Relaxed surfaces of RhPS (P213)

Miller indices refer to the conventional cell with roughly a = 5.6 Å. A slab's termination, or an adsorbate's site, needn't be the most stable one. Unless it was free, the lattice is the bulk crystal's, which may come from another functional.

A (100) slab (8 P, 8 Rh and 8 S atoms), relaxed in r2SCAN+rVV10:
24
Lattice="5.6494 0 0 0 5.6494 0 0 0 24.0584" pbc="T T F"
P 2.119 0.685 7.237
S 0.56 3.456 7.159
Rh 0.026 0.007 7.911
Rh 2.789 2.734 7.896
P 5.012 2.205 8.413
S 3.4 5.022 8.353
S 2.204 2.208 9.988
P 0.606 5.03 9.993
Rh 5.6 2.862 10.581
Rh 2.79 5.61 10.644
S 5.019 0.626 11.23
P 3.444 3.452 11.238
P 2.206 0.627 12.821
S 0.631 3.451 12.829
Rh 2.859 2.785 13.415
Rh 0.05 0.037 13.477
P 5.044 2.206 14.066
S 3.445 5.032 14.07
P 0.638 5.03 15.646
S 2.249 2.197 15.705
Rh 5.624 2.831 16.147
Rh 2.861 5.559 16.163
P 3.531 3.51 16.821
S 5.089 0.631 16.899

A (110) slab (12 P, 12 Rh and 12 S atoms), relaxed in r2SCAN+rVV10:
36
Lattice="5.6494 0 0 0 7.9895 0 0 0 26.0865" pbc="T T F"
S 2.226 7.869 7.133
S 3.436 3.155 7.887
Rh 0.039 0.044 8.183
Rh 5.648 3.923 8.227
P 2.098 4.742 8.228
P 3.421 7.97 8.847
P 0.635 1.958 9.166
Rh 2.785 1.932 10.042
P 5.022 5.116 10.037
Rh 2.869 5.992 10.009
S 0.615 6.868 10.034
S 5.023 1.986 10.924
S 2.213 3.983 11.189
P 2.218 0.878 12.032
Rh 5.632 4.042 12.041
S 3.457 7.113 12.046
Rh 0.044 0.002 12.094
P 3.463 3.997 12.928
P 0.638 5.99 13.158
Rh 2.869 1.996 13.992
S 0.632 2.874 14.041
Rh 2.807 5.945 14.046
P 5.043 1.12 14.054
S 5.038 6.003 14.898
S 2.198 0.011 15.162
Rh 5.61 0.065 16.045
P 2.198 4.871 16.05
S 3.44 3.119 16.052
Rh 0.044 3.995 16.077
P 3.46 0.04 16.921
P 0.596 2.017 17.24
Rh 2.864 1.954 17.904
P 4.923 5.245 17.858
Rh 2.823 6.064 17.86
S 0.612 6.832 18.199
S 5.051 2.118 18.954

A (210) slab (20 P, 20 Rh and 20 S atoms), relaxed in r2SCAN+rVV10:
60
Lattice="5.6494 0 0 0 12.6325 0 0 0 27.529" pbc="T T F"
S 3.378 1.693 7.07
Rh 5.62 2.405 7.615
P 2.076 3.232 7.767
S 2.213 6.572 7.837
P 0.68 0.316 7.939
Rh 2.727 0.024 8.82
Rh 0.047 6.352 8.875
P 3.42 6.066 9.468
S 5.023 12.305 9.517
S 3.474 9.308 9.628
P 5.015 2.956 9.685
Rh 2.858 3.8 9.906
Rh 0.018 10.076 10.077
S 0.615 4.635 10.237
P 2.215 10.91 10.265
S 2.208 1.522 10.423
P 0.658 7.863 10.423
Rh 2.801 7.532 11.219
Rh 5.631 1.304 11.259
P 3.468 0.978 12.083
S 5.032 7.295 12.072
S 3.451 4.222 12.216
P 5.036 10.532 12.224
Rh 0.037 5.037 12.549
Rh 2.874 11.384 12.465
P 2.215 5.891 12.769
S 0.64 12.197 12.761
P 0.633 2.806 12.933
S 2.223 9.124 12.931
Rh 2.806 2.483 13.753
Rh 5.631 8.886 13.776
S 5.048 2.246 14.598
P 3.457 8.563 14.596
P 5.039 5.478 14.76
S 3.465 11.805 14.768
Rh 2.862 6.333 14.98
Rh 0.049 12.617 15.064
P 2.211 0.837 15.305
S 0.627 7.148 15.313
P 0.644 10.391 15.446
S 2.208 4.074 15.457
Rh 5.626 3.837 16.31
Rh 2.807 10.065 16.27
P 3.483 3.506 17.106
S 5.033 9.848 17.106
P 5.04 0.46 17.264
S 3.44 6.734 17.292
Rh 2.843 1.293 17.452
Rh 0.034 7.569 17.623
P 2.19 8.413 17.844
S 0.649 2.061 17.901
S 2.198 11.697 18.012
P 0.595 5.303 18.061
Rh 2.871 5.017 18.654
Rh 5.552 11.345 18.709
P 3.504 11.054 19.59
S 5.038 4.797 19.692
P 4.9 8.137 19.762
Rh 2.795 8.964 19.914
S 0.554 9.676 20.459

A (201) slab (20 P, 20 Rh and 20 S atoms), relaxed in r2SCAN+rVV10 with the first 26 atoms held:
60
Lattice="5.6494 0 0 0 12.6325 0 0 0 28.0848" pbc="T T F"
P 5.029 4.22 11.515
P 0.621 0.986 11.668
P 3.445 11.647 12.07
P 2.204 8.412 12.223
Rh 2.789 1.216 12.516
Rh 0.035 7.595 12.548
S 3.447 6.745 12.779
S 2.203 3.512 12.929
S 5.027 1.541 13.335
S 0.622 10.941 13.486
Rh 5.614 3.837 13.748
Rh 2.86 10.09 13.716
P 5.029 9.273 14.041
P 0.621 6.039 14.194
P 3.445 4.067 14.597
P 2.204 0.833 14.75
Rh 2.789 6.269 15.043
Rh 0.035 0.016 15.074
S 3.447 11.798 15.305
S 2.203 8.565 15.456
S 5.027 6.594 15.862
S 0.622 3.361 16.012
Rh 2.86 2.511 16.243
Rh 5.614 8.89 16.275
P 5.029 1.694 16.568
P 0.621 11.092 16.721
P 2.085 10.874 7.302
Rh 5.605 10.07 7.649
S 3.377 9.221 7.654
S 2.19 5.993 7.861
S 0.589 0.832 8.414
Rh 2.799 12.491 8.739
Rh 0.027 6.451 8.815
P 5.018 11.805 9.003
P 0.624 8.573 9.172
P 3.408 6.559 9.481
P 2.155 3.385 9.727
Rh 2.784 8.779 9.995
Rh 0.054 2.482 10.081
S 3.421 1.72 10.17
S 2.216 11.089 10.399
S 5.008 9.116 10.827
S 0.611 5.89 10.945
Rh 2.863 5.032 11.197
Rh 5.613 11.415 11.221
P 3.468 9.149 17.083
P 2.19 5.916 17.278
Rh 2.839 11.315 17.46
Rh 0.038 5.09 17.613
S 3.439 4.255 17.854
S 2.235 0.948 18.016
S 5.068 11.654 18.419
Rh 2.82 7.616 18.625
Rh 5.61 1.335 18.701
S 0.591 8.451 18.684
P 4.917 6.824 18.95
P 0.607 3.536 19.28
P 3.518 1.614 19.62
Rh 2.872 3.703 19.933
S 5.134 3.976 20.962
